Relaxed surfaces of Bi2MgO6 (P42/mnm)

Miller indices refer to the conventional cell with roughly a = 4.8 Å, c = 9.7 Å. A slab's termination, or an adsorbate's site, needn't be the most stable one. Unless it was free, the lattice is the bulk crystal's, which may come from another functional.

A (213) slab (24 Bi, 12 Mg and 72 O atoms), relaxed in r2SCAN:
108
Lattice="10.8291 0 0 -2.1658 11.7265 0 0 0 24.5947" pbc="T T F"
O 3.55 3.877 7.12
O 0.125 7.037 7.121
O 6.628 11.059 7.053
O 1.243 6.259 7.519
O 7.907 10.368 7.607
O 5.901 2.214 7.718
Bi 8.628 6.332 7.745
O 9.278 2.537 7.767
Bi 4.329 10.257 7.758
Bi 5.33 4.284 7.926
O 5.225 6.358 7.928
O 0.858 10.348 7.925
Mg 2.45 2.561 8.041
O 1.149 0.918 8.104
O 7.4 4.593 8.107
Mg 1.186 8.46 8.062
Bi 9.936 0.751 8.172
O 3.144 8.521 8.213
O 9.803 5.192 9.035
O 5.614 9.087 8.953
O 3.499 1.324 9.148
O 1.434 3.503 9.406
O 7.983 7.437 9.405
Mg 8.64 3.576 9.484
Bi 4.389 7.452 9.524
Mg 7.553 9.477 9.547
O 3.709 11.288 9.466
Bi 0.144 11.361 9.481
Bi 5.505 1.618 9.64
Bi 1.006 5.573 9.587
O 0.718 7.659 9.818
O 5.039 3.678 9.883
O 7.2 11.505 9.868
O 3.096 5.868 10.022
O -1.257 9.819 10.022
O 7.5 1.985 10.143
O 9.961 2.438 10.732
O 5.587 6.377 10.881
O 1.287 10.307 10.939
O 1.451 0.752 11.13
O 7.978 4.654 11.222
O 3.714 8.604 11.24
Bi 1.107 2.819 11.406
Mg 4.307 4.806 11.417
Bi 7.603 6.723 11.356
Bi -0.04 8.75 11.412
Mg 3.261 10.636 11.433
Bi 8.683 0.941 11.498
O 7.183 8.788 11.479
O 5.128 0.954 11.583
O 0.69 4.9 11.557
O 3.103 3.177 11.915
O -1.235 7.09 11.894
O 5.237 11.019 11.89
O 5.566 3.71 12.701
O 1.229 7.623 12.68
O 7.758 11.508 12.705
O 3.642 5.9 13.037
O -0.796 9.846 13.011
O 7.978 2.013 13.116
Bi 6.478 9.86 13.097
Mg 1.071 0.164 13.162
Bi 4.372 2.05 13.182
Bi 7.558 4.077 13.239
Mg 0.025 5.995 13.178
Bi 3.225 7.981 13.189
O 0.618 2.196 13.355
O 7.182 6.146 13.373
O 2.881 10.048 13.465
O 3.044 0.494 13.656
O 9.574 4.423 13.714
O 5.199 8.362 13.862
O 7.66 8.816 14.452
O 5.588 0.981 14.573
O 1.235 4.932 14.573
O -0.707 7.122 14.712
O 5.795 11.022 14.726
O 3.614 3.141 14.777
Mg 7.608 1.323 15.047
Bi 3.326 5.227 15.007
Bi -1.173 9.182 14.955
Bi -0.057 3.348 15.071
Mg 6.521 7.224 15.11
O -1.543 11.239 15.128
Bi 2.022 11.166 15.114
O 7.178 3.363 15.189
O 2.898 7.297 15.188
O 0.833 9.476 15.447
O 9.547 1.713 15.642
O 5.358 5.609 15.56
O 1.188 2.279 16.382
Bi 5.225 10.05 16.423
Mg 3.145 2.34 16.532
O 7.761 6.207 16.487
O 3.182 9.883 16.491
Mg 1.882 8.24 16.554
O 3.474 0.453 16.67
O 9.936 4.442 16.667
Bi -0.998 6.516 16.669
Bi 0.002 0.544 16.837
Bi 6.532 4.468 16.85
O 5.883 8.264 16.827
O -1.57 8.587 16.877
O 7.253 0.433 16.988
O 3.089 4.541 17.076
O 4.207 3.763 17.474
O 0.782 6.923 17.475
O 6.367 11.468 17.542

A (215) slab (32 Bi, 16 Mg and 96 O atoms), relaxed in r2SCAN:
144
Lattice="10.8291 0 0 0 14.5796 0 0 0 25.7878" pbc="T T F"
O 2.723 14.014 7.326
O 0.193 0.856 7.369
Bi 1.247 6.715 7.393
O 2.323 10.717 7.393
Bi 6.565 14.112 7.378
O 1.438 4.633 7.646
O 10.022 1.698 7.662
O 3.38 2.315 7.663
O 5.068 4.852 7.802
O 3.095 7.229 7.803
O 3.515 10.212 7.973
Mg 3.363 12.356 8.016
O 6.112 7.327 8.096
O 5.344 12.6 8.143
Mg 6.86 5.419 8.323
Bi 0.019 10.353 8.309
O 7.305 10.354 8.379
Bi 5.105 2.96 8.488
Bi 2.117 0.872 8.579
O 5.794 0.939 8.654
O 9.139 1.086 8.664
O 7.194 3.453 8.714
O 7.857 13.229 8.754
Bi 7.556 8.4 9.001
O 9.605 8.709 9
Mg 4.271 6.437 9.091
O 9.881 4.012 9.293
O 8.245 6.327 9.34
O 0.663 6.499 9.443
Mg 9.718 13.792 9.448
Bi 1.075 4.453 9.657
O 1.185 9.377 9.718
Bi 6.563 11.794 9.728
O 10.126 11.755 9.669
O 0.831 14.131 9.739
O 2.843 11.929 9.895
O 1.456 2.404 9.968
O 3.155 4.929 10.119
Bi 3.229 9.845 10.121
O 3.426 0.179 10.168
Bi 8.603 2.726 10.177
O 4.895 2.67 10.48
O 5.293 10.329 10.521
O 5.71 5.554 10.599
O 3.746 7.841 10.575
Mg 5.356 0.687 10.706
Mg 0 7.964 10.667
O 7.159 8.191 11.001
O 5.83 13.266 11.043
O 7.357 1.231 11.054
Bi 2.17 13.425 11.172
Bi 7.645 6.134 11.328
O 7.753 11.024 11.268
O 9.2 13.576 11.351
O 9.905 1.824 11.64
O 8.033 4.107 11.656
Bi 4.34 4.292 11.709
Bi 9.735 11.598 11.749
O 0.729 4.331 11.766
O 9.604 6.686 11.767
O 10.164 9.526 11.978
Mg 1.082 2.336 12.065
O 0.907 12.045 12.143
O 1.291 7.258 12.201
Mg 6.461 9.683 12.222
O 2.845 9.798 12.222
O 1.568 0.377 12.48
O 3.042 2.867 12.626
Bi 8.576 0.543 12.658
O 4.961 0.556 12.74
Bi 3.261 7.785 12.653
O 3.423 12.638 12.676
O 3.702 5.777 13.048
Bi 0.087 5.79 13.13
O 5.24 8.275 13.112
Bi 5.402 13.128 13.135
O 5.621 3.467 13.162
O 7.095 5.956 13.308
O 7.756 8.868 13.645
O 5.818 11.115 13.565
Mg 2.203 11.23 13.566
O 7.372 13.655 13.587
Mg 7.581 3.997 13.723
O 9.329 11.387 13.81
O 7.934 2.002 14.022
Bi 9.757 9.315 14.039
O 9.888 14.227 14.021
Bi 4.324 2.041 14.079
O 0.63 2.226 14.132
O 9.588 4.509 14.148
O 10.293 7.336 14.437
Bi 1.018 0.199 14.46
O 0.911 9.889 14.52
Bi 6.494 7.488 14.616
O 1.307 5.103 14.733
O 2.833 7.646 14.745
O 1.504 12.722 14.787
Mg 3.307 5.646 15.081
Mg 8.664 12.949 15.121
O 2.953 0.779 15.189
O 4.917 13.072 15.212
O 3.769 3.663 15.308
O 3.37 10.583 15.266
Bi 0.06 3.607 15.611
O 5.238 6.155 15.619
O 5.508 1.404 15.669
Bi 5.434 11.068 15.667
O 7.207 3.929 15.82
O 5.82 8.984 15.893
O 7.833 6.782 16.049
Bi 7.589 1.88 16.131
Bi 2.1 9.118 16.06
O 9.366 9.158 16.119
O 7.479 11.536 16.07
Mg 9.774 7.121 16.34
O 8 14.414 16.345
O 0.419 0.006 16.448
O 9.611 2.321 16.494
Mg 4.392 14.476 16.696
O 9.888 12.204 16.788
Bi 1.108 12.513 16.787
O 0.806 7.684 17.034
O 1.469 2.88 17.074
O 10.354 5.247 17.124
O 2.869 5.394 17.134
Bi 6.547 5.461 17.208
Bi 3.558 3.373 17.3
O 1.358 10.559 17.409
Mg 1.803 0.914 17.465
Bi 8.644 10.56 17.479
O 3.32 8.312 17.645
O 2.552 13.586 17.692
Mg 5.3 8.557 17.772
O 5.149 10.701 17.815
O 3.595 1.481 17.986
O 5.568 13.684 17.985
O 7.225 1.7 18.142
O 5.284 4.019 18.125
O 9.47 4.635 18.126
O 8.471 5.477 18.418
Bi 2.098 6.801 18.41
O 6.341 10.196 18.395
Bi 7.417 14.197 18.394
O 5.941 6.899 18.462

A (201) slab (20 Bi, 10 Mg and 60 O atoms), relaxed in r2SCAN:
90
Lattice="4.8429 0 0 0 20.1155 0 0 0 26.0675" pbc="T T F"
O 1.827 14.864 7.148
O 0.643 0.653 7.178
Bi 2.408 7.124 7.264
O 2.482 13.672 7.285
O 3.631 5.575 7.612
O 0.987 3.78 7.978
O 3.773 17.424 8.018
Bi 2.425 10.538 8.086
Mg 4.775 19.075 8.062
O 3.428 8.691 8.322
O 1.414 15.296 8.392
Bi 0.151 1.964 8.581
O 1.037 6.911 8.79
O 3.722 0.33 9.073
Bi 4.826 5.098 9.253
O 3.479 11.833 9.298
Mg 2.597 13.627 9.286
O 1.398 18.687 9.325
O 0.951 10.103 9.474
Bi 2.606 16.901 9.551
O 3.788 3.302 9.705
Mg 0.001 8.269 9.985
O 1.395 1.638 10.182
O 3.54 15.06 10.181
O 0.995 13.182 10.305
O 3.842 6.5 10.458
Bi 2.44 19.97 10.616
O 1.433 4.736 10.761
Bi 0.016 11.422 10.9
O 3.477 18.189 11.023
O 1.089 16.438 11.073
O 3.856 9.62 11.208
Mg 2.442 2.991 11.306
O 1.453 7.928 11.452
Bi 0.138 14.664 11.648
O 3.406 1.244 11.863
Bi 2.413 6.113 11.997
O 3.893 12.847 12.098
O 1.046 19.589 12.129
O 1.519 11.086 12.289
Mg 0.091 17.788 12.427
O 3.429 4.348 12.512
O 1.022 2.662 12.825
Bi 2.446 9.256 12.764
O 4.03 16.01 12.983
O 1.608 14.236 13.084
O 3.443 7.47 13.242
Bi 0.024 0.875 13.304
O 1.007 5.783 13.555
Mg 2.512 12.459 13.64
O 3.941 19.161 13.779
O 3.468 10.658 13.938
O 1.472 17.4 13.969
Bi 4.834 4.018 14.071
O 0.985 8.887 14.204
Bi 2.559 15.583 14.419
O 3.874 2.203 14.615
Mg 0.02 7.14 14.761
O 1.435 0.512 14.859
O 1.056 12.058 15.044
O 3.511 13.808 14.994
Bi 2.437 18.824 15.167
O 3.854 5.395 15.306
Bi 0.019 10.277 15.452
O 1.421 3.631 15.609
O 3.417 17.065 15.763
O 3.817 8.493 15.886
O 1.118 15.187 15.886
Mg 2.422 1.863 16.083
O 1.366 6.83 16.362
Bi 0.185 13.346 16.516
O 3.373 0.028 16.594
O 3.819 11.56 16.743
Bi 2.405 5.033 16.814
Mg 0.175 16.62 16.782
O 1.058 18.414 16.77
O 1.301 9.802 16.994
O 3.458 3.221 17.277
Bi 2.572 8.168 17.486
O 1.006 1.44 17.745
O 3.836 14.951 17.676
Mg 2.353 11.171 18.006
O 1.352 12.823 18.05
Bi 0.004 19.709 17.982
O 3.408 6.351 18.09
O 1.209 4.556 18.455
Bi 4.829 3.007 18.804
O 0.061 16.575 18.783
O 3.064 9.478 18.89
O 4.248 15.382 18.919

A (110) slab (12 Bi, 6 Mg and 36 O atoms), relaxed in r2SCAN with the first 21 atoms held:
54
Lattice="6.8489 0 0 0 9.7619 0 0 0 24.7334" pbc="T T F"
O 3.424 0 10.681
O 3.424 3.264 10.654
O 3.424 6.498 10.654
O 0 0 11.415
O 0 3.264 11.442
O 0 6.498 11.442
Mg 3.424 0 12.76
Bi 0 1.63 12.76
O 2.106 1.617 12.76
O 4.743 1.617 12.76
Bi 3.424 3.251 12.76
Mg 0 4.881 12.76
O 2.079 4.881 12.76
O 4.77 4.881 12.76
Bi 3.424 6.511 12.76
Bi 0 8.132 12.76
O 2.106 8.145 12.76
O 4.743 8.145 12.76
O 0 0 14.106
O 0 3.264 14.079
O 0 6.498 14.079
O 0 2.129 6.399
O 0 3.233 6.914
O 3.424 9.76 7.948
O 3.424 3.23 8.03
O 3.424 6.54 8.021
Bi 3.424 1.633 9.236
O 1.323 4.917 9.155
Mg 3.424 4.89 9.2
O 5.526 4.917 9.155
Bi 3.424 8.129 9.229
O 1.265 8.158 9.193
O 5.584 8.158 9.193
O 1.284 1.565 9.265
O 5.565 1.565 9.265
Bi 0 3.21 9.346
Bi 0 6.533 9.405
Mg 0 9.758 9.42
O 3.424 6.487 14.82
O 3.424 3.242 14.917
O 3.424 9.757 14.958
Mg 0 0.05 16.098
Bi 0 3.235 16.13
Mg 3.424 4.948 16.117
Bi 3.424 8.029 16.19
Bi 3.424 1.651 16.261
Bi 0 6.585 16.28
O 1.242 1.619 16.45
O 5.607 1.619 16.45
O 1.378 8.375 16.442
O 5.471 8.375 16.442
O 1.426 4.646 16.525
O 5.423 4.646 16.525
O 3.424 6.498 17.453

A (110) slab (12 Bi, 6 Mg and 36 O atoms), relaxed in r2SCAN:
54
Lattice="6.8489 0 0 0 9.7619 0 0 0 24.0001" pbc="T T F"
O 0 0 7.132
O 0 3.262 7.275
O 0 6.5 7.275
O 2.107 4.881 8.346
O 4.742 4.881 8.346
Bi 0 1.641 8.419
O 2.161 1.604 8.411
O 4.688 1.604 8.411
Bi 0 8.121 8.419
O 2.161 8.158 8.411
O 4.688 8.158 8.411
Mg 0 4.881 8.479
Bi 3.424 3.225 8.647
Bi 3.424 6.537 8.647
Mg 3.424 0 8.655
O 0 0 9.826
O 0 3.231 9.919
O 0 6.531 9.919
O 3.424 0 10.643
O 3.424 3.279 10.684
O 3.424 6.483 10.684
Mg 0 0 12
O 1.353 1.591 12
Bi 3.424 1.615 12
O 5.496 1.591 12
Bi 0 3.256 12
O 1.37 4.881 12
Mg 3.424 4.881 12
O 5.479 4.881 12
Bi 0 6.506 12
Bi 3.424 8.147 12
O 1.353 8.171 12
O 5.496 8.171 12
O 3.424 3.279 13.316
O 3.424 6.483 13.316
O 3.424 0 13.357
O 0 3.231 14.081
O 0 6.531 14.081
O 0 0 14.174
Mg 3.424 0 15.346
Bi 3.424 3.225 15.354
Bi 3.424 6.537 15.354
Mg 0 4.881 15.521
Bi 0 1.641 15.581
O 2.161 1.604 15.589
O 4.688 1.604 15.589
Bi 0 8.121 15.581
O 2.161 8.158 15.589
O 4.688 8.158 15.589
O 2.107 4.881 15.654
O 4.742 4.881 15.654
O 0 3.262 16.725
O 0 6.5 16.725
O 0 0 16.869
